Relaxed crystal structures

Ag2Se (P212121), relaxed in PBE:
{"group": "P2_12_12_1", "cell": {"a": 4.532, "b": 7.082, "c": 7.684}, "sites": [["Ag", "4a", 0.0178, 0.2328, 0.3774], ["Ag", "4a", 0.1911, 0.6198, 0.5553], ["Se", "4a", 0.1199, 0.9931, 0.6646]]}

Ag2Se (Pn-3m), relaxed in PBE:
{"group": "Pn-3m", "origin": 2, "cell": {"a": 5.713}, "sites": [["Ag", "4b", 0, 0, 0], ["Se", "2a", 0.25, 0.25, 0.25]]}

Ag2Se (Fd-3m), relaxed in PBE:
{"group": "Fd-3m", "origin": 2, "cell": {"a": 11.431}, "sites": [["Ag", "16c", 0, 0, 0], ["Se", "8a", 0.125, 0.125, 0.125]]}

Ag2Se (Im-3m), relaxed in PBE:
{"group": "Im-3m", "cell": {"a": 13.974}, "sites": [["Ag", "24h", 0, 0.3664, 0.3664], ["Se", "12d", 0.25, 0, 0.5]]}

Ag2Se (I4132), relaxed in PBE:
{"group": "I4_132", "cell": {"a": 16.065}, "sites": [["Ag", "24h", 0.125, 0.205, 0.045], ["Se", "12c", 0.125, 0, 0.25]]}

Ag2Se (P63/mmc), relaxed in PBE:
{"group": "P6_3/mmc", "cell": {"a": 14.138, "c": 8.62}, "sites": [["Ag", "6g", 0.5, 0, 0], ["Ag", "6h", 0.2619, 0.5238, 0.25], ["Se", "6h", 0.4505, 0.901, 0.25]]}

Ag2Se (F-43m), relaxed in PBE:
{"group": "F-43m", "cell": {"a": 18.402}, "sites": [["Ag", "24f", 0.1212, 0, 0], ["Ag", "16e", 0.1724, 0.1724, 0.1724], ["Se", "16e", 0.0948, 0.0948, 0.0948], ["Se", "4c", 0.25, 0.25, 0.25]]}

Ag2Se (R32), relaxed in PBE:
{"group": "R32", "cell": {"a": 9.091, "c": 27.663}, "sites": [["Ag", "18f", 0.1242, 0.2155, 0.0859], ["Ag", "9d", 0.2943, 0, 0], ["Ag", "9e", 0.4174, 0, 0.5], ["Se", "18f", 0.374, 0.1627, 0.0789]]}

Ag2Se (I-4m2), relaxed in PBE:
{"group": "I-4m2", "cell": {"a": 10.915, "c": 11.517}, "sites": [["Ag", "8i", 0.1463, 0, 0.1677], ["Ag", "4e", 0, 0, 0.3744], ["Ag", "8h", 0.3512, 0.8512, 0.25], ["Se", "2a", 0, 0, 0], ["Se", "8i", 0.2347, 0, 0.376]]}

Ag2Se (P-4m2), relaxed in PBE:
{"group": "P-4m2", "cell": {"a": 10.826, "c": 10.617}, "sites": [["Ag", "4j", 0.1533, 0, 0.1728], ["Ag", "4i", 0.1474, 0.1474, 0.5], ["Ag", "2g", 0.5, 0, 0.382], ["Se", "1a", 0, 0, 0], ["Se", "4j", 0.2718, 0, 0.3724]]}

Ag2Se (Pm-3m), relaxed in PBE:
{"group": "Pm-3m", "cell": {"a": 11.325}, "sites": [["Ag", "1a", 0, 0, 0], ["Ag", "8g", 0.1414, 0.1414, 0.1414], ["Ag", "3d", 0.5, 0, 0], ["Se", "6e", 0.281, 0, 0]]}
